Relaxed structures from a DFT study of these cases:
- a 2-atom Ti cluster on bare TaC(100)
- a single Ti adatom on bare TaC(100)
- a 3-atom Ti cluster on bare TaC(100)
- a 4-atom Ti cluster on bare TaC(100)
- a 5-atom Ti cluster on bare TaC(100)
- a 6-atom Ti cluster on bare TaC(100)

They can include metastable forms and reference structures, such as a clean host or a free molecule. Learned potentials proposed many of the starting structures, and made any amorphous part.

A slab (C52Ta52Ti5, net moment 0.2 μB), relaxed in RPBE with the first 52 atoms held:
109
Lattice="11.3545 0 0 0 11.3545 0 0 0 25.2" pbc="T T F"
C 0 0 2
Ta 2.184 0.437 2
C 4.367 0.873 2
Ta 6.551 1.31 2
C 8.734 1.747 2
Ta 10.918 2.184 2
C 1.747 2.62 2
Ta 3.93 3.057 2
C 6.114 3.494 2
Ta 8.298 3.93 2
C 10.481 4.367 2
Ta 1.31 4.804 2
C 3.494 5.24 2
Ta 5.677 5.677 2
C 7.861 6.114 2
Ta 10.044 6.551 2
C 0.873 6.987 2
Ta 3.057 7.424 2
C 5.24 7.861 2
Ta 7.424 8.298 2
C 9.608 8.734 2
Ta 0.437 9.171 2
C 2.62 9.608 2
Ta 4.804 10.044 2
C 6.987 10.481 2
Ta 9.171 10.918 2
Ta 0 0 4.227
C 2.184 0.437 4.227
Ta 4.367 0.873 4.227
C 6.551 1.31 4.227
Ta 8.734 1.747 4.227
C 10.918 2.184 4.227
Ta 1.747 2.62 4.227
C 3.93 3.057 4.227
Ta 6.114 3.494 4.227
C 8.298 3.93 4.227
Ta 10.481 4.367 4.227
C 1.31 4.804 4.227
Ta 3.494 5.24 4.227
C 5.677 5.677 4.227
Ta 7.861 6.114 4.227
C 10.044 6.551 4.227
Ta 0.873 6.987 4.227
C 3.057 7.424 4.227
Ta 5.24 7.861 4.227
C 7.424 8.298 4.227
Ta 9.608 8.734 4.227
C 0.437 9.171 4.227
Ta 2.62 9.608 4.227
C 4.804 10.044 4.227
Ta 6.987 10.481 4.227
C 9.171 10.918 4.227
Ta 6.536 1.296 6.427
Ta 10.931 2.17 6.427
Ta 3.927 3.042 6.428
Ta 8.297 3.93 6.409
Ta 1.312 4.819 6.428
Ta 5.662 5.691 6.427
Ta 10.058 6.565 6.427
Ta 7.409 8.3 6.428
Ta 9.185 10.915 6.428
C 0.001 0.005 6.504
C 4.371 0.872 6.504
C 8.734 1.748 6.495
C 1.748 2.623 6.52
C 6.115 3.493 6.495
C 10.479 4.368 6.495
C 3.492 5.237 6.52
C 7.86 6.113 6.495
C 0.868 6.989 6.504
C 5.239 7.857 6.505
C 9.604 8.736 6.52
C 2.619 9.607 6.504
C 6.989 10.48 6.521
Ta 2.193 0.415 6.554
Ta 3.046 7.444 6.554
Ta 0.457 9.181 6.555
Ta 4.782 10.034 6.555
Ta 8.723 1.765 8.59
Ta 1.728 2.664 8.641
Ta 6.132 3.505 8.59
Ta 10.462 4.356 8.59
Ta 3.512 5.197 8.641
Ta 7.871 6.096 8.59
Ta 9.563 8.716 8.642
Ta 7.03 10.5 8.642
Ta 11.285 0.051 8.686
C 2.187 0.447 8.739
Ta 4.419 0.941 8.687
Ta 0.82 6.92 8.687
C 3.052 7.414 8.739
Ta 5.309 7.81 8.687
C 0.427 9.175 8.74
C 4.812 10.04 8.739
C 6.566 1.32 8.799
C 10.907 2.199 8.798
C 3.941 3.062 8.817
C 8.297 3.93 8.773
C 1.299 4.798 8.816
C 5.687 5.662 8.798
C 10.028 6.541 8.799
C 7.429 8.287 8.817
Ta 2.619 9.608 8.799
C 9.165 10.929 8.817
Ti 2.19 0.459 10.758
Ti 3.05 7.402 10.759
Ti 0.42 9.179 10.761
Ti 4.819 10.037 10.76
Ti 2.619 9.608 11.767

A slab (C52Ta52Ti5), relaxed in PBEsol with the first 52 atoms held:
109
Lattice="11.3545 0 0 0 11.3545 0 0 0 25.2" pbc="T T F"
C 0 0 2
Ta 2.184 0.437 2
C 4.367 0.873 2
Ta 6.551 1.31 2
C 8.734 1.747 2
Ta 10.918 2.184 2
C 1.747 2.62 2
Ta 3.93 3.057 2
C 6.114 3.494 2
Ta 8.298 3.93 2
C 10.481 4.367 2
Ta 1.31 4.804 2
C 3.494 5.24 2
Ta 5.677 5.677 2
C 7.861 6.114 2
Ta 10.044 6.551 2
C 0.873 6.987 2
Ta 3.057 7.424 2
C 5.24 7.861 2
Ta 7.424 8.298 2
C 9.608 8.734 2
Ta 0.437 9.171 2
C 2.62 9.608 2
Ta 4.804 10.044 2
C 6.987 10.481 2
Ta 9.171 10.918 2
Ta 0 0 4.227
C 2.184 0.437 4.227
Ta 4.367 0.873 4.227
C 6.551 1.31 4.227
Ta 8.734 1.747 4.227
C 10.918 2.184 4.227
Ta 1.747 2.62 4.227
C 3.93 3.057 4.227
Ta 6.114 3.494 4.227
C 8.298 3.93 4.227
Ta 10.481 4.367 4.227
C 1.31 4.804 4.227
Ta 3.494 5.24 4.227
C 5.677 5.677 4.227
Ta 7.861 6.114 4.227
C 10.044 6.551 4.227
Ta 0.873 6.987 4.227
C 3.057 7.424 4.227
Ta 5.24 7.861 4.227
C 7.424 8.298 4.227
Ta 9.608 8.734 4.227
C 0.437 9.171 4.227
Ta 2.62 9.608 4.227
C 4.804 10.044 4.227
Ta 6.987 10.481 4.227
C 9.171 10.918 4.227
Ta 6.538 1.297 6.388
Ta 10.931 2.169 6.388
Ta 3.927 3.046 6.39
Ta 8.298 3.93 6.377
Ta 1.314 4.815 6.39
Ta 5.665 5.691 6.388
Ta 10.059 6.564 6.389
Ta 7.413 8.301 6.39
C 2.621 9.608 6.449
Ta 9.183 10.914 6.39
C -0.001 0.004 6.457
Ta 2.193 0.414 6.486
C 4.372 0.875 6.456
C 8.736 1.748 6.453
C 1.748 2.622 6.471
C 6.115 3.492 6.452
C 10.481 4.368 6.453
C 3.493 5.24 6.471
C 7.861 6.114 6.453
C 0.87 6.986 6.456
Ta 3.049 7.448 6.485
C 5.243 7.856 6.456
C 9.607 8.736 6.471
Ta 0.462 9.179 6.485
Ta 4.781 10.035 6.486
C 6.989 10.48 6.471
Ta 8.723 1.764 8.516
Ta 6.131 3.506 8.516
Ta 10.465 4.355 8.516
Ta 7.874 6.097 8.516
Ta 11.284 0.05 8.595
C 2.188 0.441 8.648
Ta 4.418 0.944 8.595
Ta 1.73 2.663 8.555
Ta 3.511 5.199 8.555
Ta 0.823 6.917 8.595
C 3.054 7.419 8.648
Ta 5.312 7.811 8.595
Ta 9.566 8.717 8.555
C 0.433 9.175 8.648
C 4.809 10.04 8.648
Ta 7.03 10.498 8.555
C 6.564 1.319 8.709
C 10.909 2.196 8.708
C 3.94 3.063 8.722
C 8.298 3.93 8.685
C 1.302 4.798 8.722
C 5.687 5.665 8.709
C 10.032 6.542 8.709
C 7.43 8.289 8.723
Ta 2.621 9.608 8.686
C 9.166 10.927 8.722
Ti 2.195 0.427 10.631
Ti 3.047 7.435 10.632
Ti 0.449 9.181 10.632
Ti 4.791 10.034 10.632
Ti 2.619 9.609 11.557

A slab (C52Ta52Ti6, net moment 9.2 μB), relaxed in r2SCAN+rVV10 with the first 52 atoms held:
110
Lattice="11.3545 0 0 0 11.3545 0 0 0 25.2" pbc="T T F"
C 0 0 2
Ta 2.184 0.437 2
C 4.367 0.873 2
Ta 6.551 1.31 2
C 8.734 1.747 2
Ta 10.918 2.184 2
C 1.747 2.62 2
Ta 3.93 3.057 2
C 6.114 3.494 2
Ta 8.298 3.93 2
C 10.481 4.367 2
Ta 1.31 4.804 2
C 3.494 5.24 2
Ta 5.677 5.677 2
C 7.861 6.114 2
Ta 10.044 6.551 2
C 0.873 6.987 2
Ta 3.057 7.424 2
C 5.24 7.861 2
Ta 7.424 8.298 2
C 9.608 8.734 2
Ta 0.437 9.171 2
C 2.62 9.608 2
Ta 4.804 10.044 2
C 6.987 10.481 2
Ta 9.171 10.918 2
Ta 0 0 4.227
C 2.184 0.437 4.227
Ta 4.367 0.873 4.227
C 6.551 1.31 4.227
Ta 8.734 1.747 4.227
C 10.918 2.184 4.227
Ta 1.747 2.62 4.227
C 3.93 3.057 4.227
Ta 6.114 3.494 4.227
C 8.298 3.93 4.227
Ta 10.481 4.367 4.227
C 1.31 4.804 4.227
Ta 3.494 5.24 4.227
C 5.677 5.677 4.227
Ta 7.861 6.114 4.227
C 10.044 6.551 4.227
Ta 0.873 6.987 4.227
C 3.057 7.424 4.227
Ta 5.24 7.861 4.227
C 7.424 8.298 4.227
Ta 9.608 8.734 4.227
C 0.437 9.171 4.227
Ta 2.62 9.608 4.227
C 4.804 10.044 4.227
Ta 6.987 10.481 4.227
C 9.171 10.918 4.227
C 11.351 0.003 6.418
C 8.737 1.744 6.418
Ta 3.944 3.031 6.399
Ta 1.304 4.804 6.381
Ta 5.694 5.655 6.392
Ta 10.044 6.551 6.396
Ta 3.04 7.446 6.392
Ta 7.43 8.298 6.381
Ta 4.791 10.07 6.399
Ta 2.171 0.426 6.509
C 4.367 0.873 6.494
Ta 6.563 1.321 6.509
Ta 10.913 2.176 6.494
C 1.754 2.627 6.482
C 6.114 3.494 6.475
Ta 8.299 3.913 6.505
C 10.49 4.372 6.484
C 3.499 5.241 6.46
C 7.863 6.115 6.489
C 0.872 6.986 6.489
C 5.236 7.861 6.46
C 9.599 8.729 6.484
Ta 0.435 9.189 6.504
C 2.62 9.607 6.475
C 6.981 10.474 6.482
Ta 9.176 10.925 6.494
Ta 3.496 5.264 8.525
Ta 5.239 7.837 8.525
Ta 0.007 0.003 8.597
Ta 4.367 0.874 8.626
Ta 8.727 1.744 8.597
C 10.929 2.196 8.648
Ta 1.779 2.695 8.615
Ta 6.055 3.541 8.63
Ta 10.521 4.419 8.622
Ta 7.85 6.134 8.585
Ta 0.884 6.968 8.585
Ta 9.567 8.682 8.622
Ta 2.68 9.56 8.63
Ta 6.955 10.406 8.615
C 9.16 10.905 8.648
C 2.193 0.445 8.682
C 6.541 1.302 8.682
C 3.928 3.082 8.718
C 8.304 3.937 8.676
C 1.32 4.821 8.73
C 5.664 5.683 8.71
C 10.044 6.551 8.732
C 3.071 7.419 8.71
C 7.414 8.28 8.73
C 0.43 9.165 8.676
C 4.806 10.02 8.718
Ti 1.972 0.392 10.683
Ti 6.762 1.354 10.683
Ti 10.827 1.999 10.681
Ti 8.334 3.663 10.671
Ti 0.4 9.437 10.671
Ti 9.262 11.102 10.681

A slab (C52Ta52Ti6, net moment 9.7 μB), relaxed in r2SCAN+rVV10 with the first 52 atoms held:
110
Lattice="11.3545 0 0 0 11.3545 0 0 0 25.2" pbc="T T F"
C 0 0 2
Ta 2.184 0.437 2
C 4.367 0.873 2
Ta 6.551 1.31 2
C 8.734 1.747 2
Ta 10.918 2.184 2
C 1.747 2.62 2
Ta 3.93 3.057 2
C 6.114 3.494 2
Ta 8.298 3.93 2
C 10.481 4.367 2
Ta 1.31 4.804 2
C 3.494 5.24 2
Ta 5.677 5.677 2
C 7.861 6.114 2
Ta 10.044 6.551 2
C 0.873 6.987 2
Ta 3.057 7.424 2
C 5.24 7.861 2
Ta 7.424 8.298 2
C 9.608 8.734 2
Ta 0.437 9.171 2
C 2.62 9.608 2
Ta 4.804 10.044 2
C 6.987 10.481 2
Ta 9.171 10.918 2
Ta 0 0 4.227
C 2.184 0.437 4.227
Ta 4.367 0.873 4.227
C 6.551 1.31 4.227
Ta 8.734 1.747 4.227
C 10.918 2.184 4.227
Ta 1.747 2.62 4.227
C 3.93 3.057 4.227
Ta 6.114 3.494 4.227
C 8.298 3.93 4.227
Ta 10.481 4.367 4.227
C 1.31 4.804 4.227
Ta 3.494 5.24 4.227
C 5.677 5.677 4.227
Ta 7.861 6.114 4.227
C 10.044 6.551 4.227
Ta 0.873 6.987 4.227
C 3.057 7.424 4.227
Ta 5.24 7.861 4.227
C 7.424 8.298 4.227
Ta 9.608 8.734 4.227
C 0.437 9.171 4.227
Ta 2.62 9.608 4.227
C 4.804 10.044 4.227
Ta 6.987 10.481 4.227
C 9.171 10.918 4.227
Ta 6.544 1.306 6.377
Ta 10.935 2.163 6.39
Ta 3.93 3.057 6.396
Ta 8.28 3.951 6.39
Ta 1.317 4.808 6.377
Ta 10.034 6.578 6.398
C 5.237 7.862 6.426
C 2.624 9.606 6.426
Ta 9.181 10.89 6.398
C 0.002 0 6.481
Ta 2.192 0.417 6.513
C 4.376 0.879 6.49
C 8.739 1.746 6.465
C 1.748 2.622 6.493
C 6.113 3.492 6.494
C 10.476 4.368 6.465
C 3.485 5.235 6.49
Ta 5.669 5.698 6.513
C 7.859 6.114 6.481
C 0.867 6.981 6.488
Ta 3.059 7.434 6.5
Ta 7.413 8.289 6.519
C 9.608 8.734 6.5
Ta 0.448 9.179 6.519
Ta 4.802 10.034 6.501
C 6.994 10.487 6.488
Ta 8.738 1.772 8.53
Ta 10.477 4.342 8.53
Ta 11.298 0.05 8.637
Ta 4.409 0.926 8.63
Ta 1.735 2.638 8.592
Ta 6.126 3.476 8.591
Ta 3.452 5.187 8.63
Ta 7.917 6.064 8.637
Ta 0.838 6.911 8.623
Ta 5.25 7.859 8.611
Ta 9.608 8.734 8.635
Ta 2.61 9.61 8.611
Ta 7.022 10.557 8.623
C 2.192 0.444 8.679
C 6.561 1.327 8.741
C 10.904 2.189 8.717
C 3.931 3.057 8.74
C 8.311 3.924 8.717
C 1.299 4.787 8.741
C 5.669 5.67 8.681
C 10.046 6.527 8.726
C 3.046 7.412 8.656
C 7.433 8.306 8.691
C 0.428 9.162 8.692
C 4.815 10.056 8.657
C 9.169 10.941 8.726
Ti 2.214 0.19 10.68
Ti 5.648 5.931 10.681
Ti 3.149 7.603 10.688
Ti 7.218 8.25 10.692
Ti 0.648 9.221 10.692
Ti 4.709 9.86 10.69

A slab (C52Ta52Ti6, net moment 3.3 μB), relaxed in r2SCAN+rVV10 with the first 52 atoms held:
110
Lattice="11.3545 0 0 0 11.3545 0 0 0 25.2" pbc="T T F"
C 0 0 2
Ta 2.184 0.437 2
C 4.367 0.873 2
Ta 6.551 1.31 2
C 8.734 1.747 2
Ta 10.918 2.184 2
C 1.747 2.62 2
Ta 3.93 3.057 2
C 6.114 3.494 2
Ta 8.298 3.93 2
C 10.481 4.367 2
Ta 1.31 4.804 2
C 3.494 5.24 2
Ta 5.677 5.677 2
C 7.861 6.114 2
Ta 10.044 6.551 2
C 0.873 6.987 2
Ta 3.057 7.424 2
C 5.24 7.861 2
Ta 7.424 8.298 2
C 9.608 8.734 2
Ta 0.437 9.171 2
C 2.62 9.608 2
Ta 4.804 10.044 2
C 6.987 10.481 2
Ta 9.171 10.918 2
Ta 0 0 4.227
C 2.184 0.437 4.227
Ta 4.367 0.873 4.227
C 6.551 1.31 4.227
Ta 8.734 1.747 4.227
C 10.918 2.184 4.227
Ta 1.747 2.62 4.227
C 3.93 3.057 4.227
Ta 6.114 3.494 4.227
C 8.298 3.93 4.227
Ta 10.481 4.367 4.227
C 1.31 4.804 4.227
Ta 3.494 5.24 4.227
C 5.677 5.677 4.227
Ta 7.861 6.114 4.227
C 10.044 6.551 4.227
Ta 0.873 6.987 4.227
C 3.057 7.424 4.227
Ta 5.24 7.861 4.227
C 7.424 8.298 4.227
Ta 9.608 8.734 4.227
C 0.437 9.171 4.227
Ta 2.62 9.608 4.227
C 4.804 10.044 4.227
Ta 6.987 10.481 4.227
C 9.171 10.918 4.227
Ta 2.184 0.426 6.386
Ta 6.552 1.297 6.368
Ta 10.927 2.198 6.39
Ta 3.91 3.075 6.388
Ta 8.31 3.956 6.392
Ta 5.669 5.707 6.412
Ta 4.804 10.013 6.4
Ta 9.18 10.896 6.395
C 0.004 0.003 6.484
C 4.371 0.869 6.467
C 8.734 1.745 6.464
C 1.745 2.621 6.485
C 6.109 3.494 6.464
C 10.475 4.367 6.48
Ta 1.298 4.834 6.515
C 3.494 5.238 6.473
C 7.864 6.11 6.464
Ta 10.05 6.565 6.519
C 0.87 6.988 6.476
Ta 3.042 7.416 6.525
C 5.24 7.859 6.494
Ta 7.44 8.275 6.523
C 9.612 8.736 6.463
Ta 0.447 9.141 6.517
C 2.628 9.61 6.477
C 6.99 10.483 6.488
Ta 4.38 0.884 8.532
Ta 8.721 1.738 8.53
Ta 6.119 3.462 8.527
Ta 11.34 0.053 8.57
Ta 1.766 2.579 8.584
Ta 10.434 4.285 8.624
Ta 3.565 5.178 8.623
Ta 7.809 6.04 8.621
Ta 5.245 7.881 8.637
Ta 9.577 8.816 8.643
Ta 2.658 9.69 8.625
Ta 6.978 10.536 8.574
C 2.197 0.449 8.738
C 6.551 1.308 8.713
C 10.908 2.175 8.732
C 3.941 3.042 8.716
C 8.284 3.911 8.73
C 1.301 4.795 8.675
C 5.674 5.644 8.733
C 10.038 6.548 8.664
Ta 0.875 6.984 8.745
C 3.062 7.422 8.691
C 7.424 8.299 8.709
C 0.441 9.183 8.688
C 4.809 10.065 8.723
C 9.172 10.947 8.716
Ti 1.325 4.782 10.676
Ti 9.968 6.608 10.671
Ti 3.075 7.433 10.687
Ti 7.577 8.049 10.701
Ti 0.457 9.15 10.707
Ti 0.865 7.001 11.731

A slab (C52Ta52Ti6, net moment 2.5 μB), relaxed in r2SCAN+rVV10 with the first 52 atoms held:
110
Lattice="11.3545 0 0 0 11.3545 0 0 0 25.2" pbc="T T F"
C 0 0 2
Ta 2.184 0.437 2
C 4.367 0.873 2
Ta 6.551 1.31 2
C 8.734 1.747 2
Ta 10.918 2.184 2
C 1.747 2.62 2
Ta 3.93 3.057 2
C 6.114 3.494 2
Ta 8.298 3.93 2
C 10.481 4.367 2
Ta 1.31 4.804 2
C 3.494 5.24 2
Ta 5.677 5.677 2
C 7.861 6.114 2
Ta 10.044 6.551 2
C 0.873 6.987 2
Ta 3.057 7.424 2
C 5.24 7.861 2
Ta 7.424 8.298 2
C 9.608 8.734 2
Ta 0.437 9.171 2
C 2.62 9.608 2
Ta 4.804 10.044 2
C 6.987 10.481 2
Ta 9.171 10.918 2
Ta 0 0 4.227
C 2.184 0.437 4.227
Ta 4.367 0.873 4.227
C 6.551 1.31 4.227
Ta 8.734 1.747 4.227
C 10.918 2.184 4.227
Ta 1.747 2.62 4.227
C 3.93 3.057 4.227
Ta 6.114 3.494 4.227
C 8.298 3.93 4.227
Ta 10.481 4.367 4.227
C 1.31 4.804 4.227
Ta 3.494 5.24 4.227
C 5.677 5.677 4.227
Ta 7.861 6.114 4.227
C 10.044 6.551 4.227
Ta 0.873 6.987 4.227
C 3.057 7.424 4.227
Ta 5.24 7.861 4.227
C 7.424 8.298 4.227
Ta 9.608 8.734 4.227
C 0.437 9.171 4.227
Ta 2.62 9.608 4.227
C 4.804 10.044 4.227
Ta 6.987 10.481 4.227
C 9.171 10.918 4.227
C 4.361 0.878 6.432
Ta 6.537 1.305 6.403
Ta 8.314 3.92 6.389
Ta 5.665 5.668 6.383
Ta 10.06 6.533 6.392
Ta 3.054 7.417 6.401
Ta 7.411 8.312 6.384
Ta 0.449 9.185 6.393
Ta 9.174 10.935 6.385
Ta 2.186 0.449 6.51
C 8.736 1.749 6.49
Ta 10.946 2.195 6.514
C 1.75 2.619 6.469
Ta 3.907 3.052 6.507
C 6.118 3.494 6.483
C 10.482 4.37 6.474
Ta 1.319 4.779 6.517
C 3.5 5.243 6.479
C 7.863 6.118 6.466
C 0.873 6.987 6.486
C 5.239 7.857 6.49
C 9.601 8.735 6.466
C 2.612 9.604 6.478
Ta 4.776 10.072 6.514
C 6.987 10.483 6.486
C 11.352 11.352 6.476
Ta 7.855 6.135 8.531
Ta 9.589 8.711 8.532
C 2.171 0.427 8.643
Ta 4.44 0.877 8.604
Ta 8.693 1.74 8.591
Ta 6.163 3.523 8.579
Ta 10.413 4.421 8.624
Ta 3.541 5.302 8.627
Ta 0.849 7.02 8.578
Ta 5.264 7.843 8.566
Ta 2.602 9.54 8.634
Ta 7.03 10.467 8.582
Ta 11.288 11.278 8.614
C 6.572 1.319 8.743
C 10.916 2.183 8.676
Ta 1.752 2.611 8.732
C 3.944 3.058 8.682
C 8.295 3.944 8.736
C 1.315 4.807 8.679
C 5.689 5.693 8.731
C 10.029 6.563 8.724
C 3.06 7.419 8.737
C 7.429 8.293 8.71
C 0.425 9.159 8.746
C 4.799 10.031 8.729
C 9.157 10.906 8.732
Ti 2.221 0.352 10.646
Ti 10.926 2.176 10.673
Ti 3.934 2.993 10.694
Ti 1.336 4.791 10.684
Ti 4.623 10.551 10.706
Ti 1.809 2.595 11.712

A slab (C52Ta52Ti6, net moment 7 μB), relaxed in RPBE with the first 52 atoms held:
110
Lattice="11.3545 0 0 0 11.3545 0 0 0 25.2" pbc="T T F"
C 0 0 2
Ta 2.184 0.437 2
C 4.367 0.873 2
Ta 6.551 1.31 2
C 8.734 1.747 2
Ta 10.918 2.184 2
C 1.747 2.62 2
Ta 3.93 3.057 2
C 6.114 3.494 2
Ta 8.298 3.93 2
C 10.481 4.367 2
Ta 1.31 4.804 2
C 3.494 5.24 2
Ta 5.677 5.677 2
C 7.861 6.114 2
Ta 10.044 6.551 2
C 0.873 6.987 2
Ta 3.057 7.424 2
C 5.24 7.861 2
Ta 7.424 8.298 2
C 9.608 8.734 2
Ta 0.437 9.171 2
C 2.62 9.608 2
Ta 4.804 10.044 2
C 6.987 10.481 2
Ta 9.171 10.918 2
Ta 0 0 4.227
C 2.184 0.437 4.227
Ta 4.367 0.873 4.227
C 6.551 1.31 4.227
Ta 8.734 1.747 4.227
C 10.918 2.184 4.227
Ta 1.747 2.62 4.227
C 3.93 3.057 4.227
Ta 6.114 3.494 4.227
C 8.298 3.93 4.227
Ta 10.481 4.367 4.227
C 1.31 4.804 4.227
Ta 3.494 5.24 4.227
C 5.677 5.677 4.227
Ta 7.861 6.114 4.227
C 10.044 6.551 4.227
Ta 0.873 6.987 4.227
C 3.057 7.424 4.227
Ta 5.24 7.861 4.227
C 7.424 8.298 4.227
Ta 9.608 8.734 4.227
C 0.437 9.171 4.227
Ta 2.62 9.608 4.227
C 4.804 10.044 4.227
Ta 6.987 10.481 4.227
C 9.171 10.918 4.227
Ta 6.544 1.306 6.413
Ta 10.93 2.165 6.421
Ta 3.93 3.057 6.428
Ta 8.285 3.949 6.421
Ta 1.317 4.808 6.413
Ta 10.035 6.573 6.433
Ta 9.18 10.895 6.433
C 0.002 0 6.51
Ta 2.194 0.417 6.55
C 4.375 0.879 6.521
C 8.739 1.748 6.492
C 1.747 2.623 6.523
C 6.114 3.491 6.524
C 10.477 4.367 6.492
C 3.486 5.235 6.522
C 7.858 6.114 6.511
C 0.867 6.981 6.516
Ta 3.056 7.429 6.533
C 5.238 7.862 6.457
Ta 7.416 8.292 6.548
C 9.608 8.734 6.531
Ta 0.445 9.177 6.548
C 2.623 9.607 6.457
Ta 4.805 10.039 6.533
C 6.994 10.488 6.516
Ta 5.667 5.697 6.55
Ta 8.74 1.768 8.585
Ta 1.732 2.642 8.633
Ta 6.129 3.472 8.633
Ta 10.475 4.346 8.585
Ta 11.308 0.048 8.691
Ta 4.403 0.922 8.692
Ta 3.458 5.192 8.692
Ta 7.908 6.066 8.691
Ta 0.841 6.917 8.68
C 3.043 7.413 8.723
Ta 5.246 7.865 8.662
C 7.432 8.307 8.745
Ta 9.608 8.734 8.692
C 0.429 9.162 8.744
Ta 2.615 9.604 8.662
C 4.818 10.056 8.723
Ta 7.02 10.551 8.68
C 2.193 0.441 8.769
C 6.564 1.329 8.806
C 10.909 2.19 8.794
C 3.93 3.057 8.823
C 8.306 3.924 8.794
C 1.297 4.785 8.806
C 5.668 5.673 8.77
C 10.045 6.527 8.796
C 9.17 10.942 8.796
Ti 2.24 0.068 10.785
Ti 5.621 6.049 10.786
Ti 3.11 7.608 10.771
Ti 7.277 8.263 10.768
Ti 0.584 9.208 10.767
Ti 4.75 9.863 10.77

A slab (C52Ta52Ti6, net moment 0.2 μB), relaxed in PBEsol with the first 52 atoms held:
110
Lattice="11.3545 0 0 0 11.3545 0 0 0 25.2" pbc="T T F"
C 0 0 2
Ta 2.184 0.437 2
C 4.367 0.873 2
Ta 6.551 1.31 2
C 8.734 1.747 2
Ta 10.918 2.184 2
C 1.747 2.62 2
Ta 3.93 3.057 2
C 6.114 3.494 2
Ta 8.298 3.93 2
C 10.481 4.367 2
Ta 1.31 4.804 2
C 3.494 5.24 2
Ta 5.677 5.677 2
C 7.861 6.114 2
Ta 10.044 6.551 2
C 0.873 6.987 2
Ta 3.057 7.424 2
C 5.24 7.861 2
Ta 7.424 8.298 2
C 9.608 8.734 2
Ta 0.437 9.171 2
C 2.62 9.608 2
Ta 4.804 10.044 2
C 6.987 10.481 2
Ta 9.171 10.918 2
Ta 0 0 4.227
C 2.184 0.437 4.227
Ta 4.367 0.873 4.227
C 6.551 1.31 4.227
Ta 8.734 1.747 4.227
C 10.918 2.184 4.227
Ta 1.747 2.62 4.227
C 3.93 3.057 4.227
Ta 6.114 3.494 4.227
C 8.298 3.93 4.227
Ta 10.481 4.367 4.227
C 1.31 4.804 4.227
Ta 3.494 5.24 4.227
C 5.677 5.677 4.227
Ta 7.861 6.114 4.227
C 10.044 6.551 4.227
Ta 0.873 6.987 4.227
C 3.057 7.424 4.227
Ta 5.24 7.861 4.227
C 7.424 8.298 4.227
Ta 9.608 8.734 4.227
C 0.437 9.171 4.227
Ta 2.62 9.608 4.227
C 4.804 10.044 4.227
Ta 6.987 10.481 4.227
C 9.171 10.918 4.227
Ta 6.548 1.304 6.384
Ta 10.928 2.164 6.387
Ta 3.93 3.057 6.394
Ta 8.287 3.95 6.387
Ta 1.313 4.81 6.384
Ta 10.032 6.568 6.395
C 5.236 7.863 6.394
C 2.624 9.605 6.394
Ta 9.184 10.9 6.394
C 0.005 0.002 6.467
Ta 2.195 0.403 6.502
C 4.374 0.88 6.483
C 8.742 1.749 6.45
C 1.749 2.616 6.476
C 6.112 3.498 6.475
C 10.474 4.365 6.45
C 3.487 5.234 6.483
Ta 5.666 5.711 6.501
C 7.855 6.112 6.466
C 0.866 6.979 6.46
Ta 3.051 7.43 6.471
Ta 7.418 8.296 6.47
C 9.607 8.734 6.476
Ta 0.443 9.172 6.47
Ta 4.809 10.038 6.471
C 6.995 10.49 6.46
Ta 8.74 1.764 8.513
Ta 1.733 2.642 8.544
Ta 6.128 3.473 8.544
Ta 10.475 4.35 8.513
Ta 11.32 0.045 8.603
Ta 4.396 0.92 8.606
Ta 3.465 5.194 8.606
Ta 7.895 6.069 8.603
Ta 0.844 6.92 8.593
C 3.03 7.411 8.642
Ta 5.23 7.868 8.555
C 7.433 8.31 8.623
Ta 9.607 8.734 8.592
C 0.428 9.159 8.623
Ta 2.631 9.601 8.555
C 4.831 10.058 8.642
Ta 7.017 10.549 8.592
C 6.562 1.33 8.712
C 10.917 2.186 8.711
C 3.93 3.057 8.728
C 8.298 3.928 8.711
C 1.299 4.784 8.712
C 10.039 6.524 8.696
C 9.176 10.945 8.696
C 2.198 0.439 8.76
C 5.662 5.675 8.76
Ti 3.013 7.775 10.649
Ti 7.346 8.308 10.595
Ti 0.514 9.161 10.596
Ti 4.849 9.694 10.649
Ti 5.547 6.41 10.708
Ti 2.314 11.058 10.708
